Relaxed crystal structures

Ca3MoO6 (R-3), relaxed in r2SCAN:
{"group": "R-3", "cell": {"a": 9.346, "c": 10.939}, "sites": [["Ca", "18f", 0.0422, 0.2699, 0.2047], ["Mo", "3a", 0, 0, 0], ["Mo", "3b", 0, 0, 0.5], ["O", "18f", 0.0264, 0.1776, 0.8962], ["O", "18f", 0.027, 0.1851, 0.4037]]}
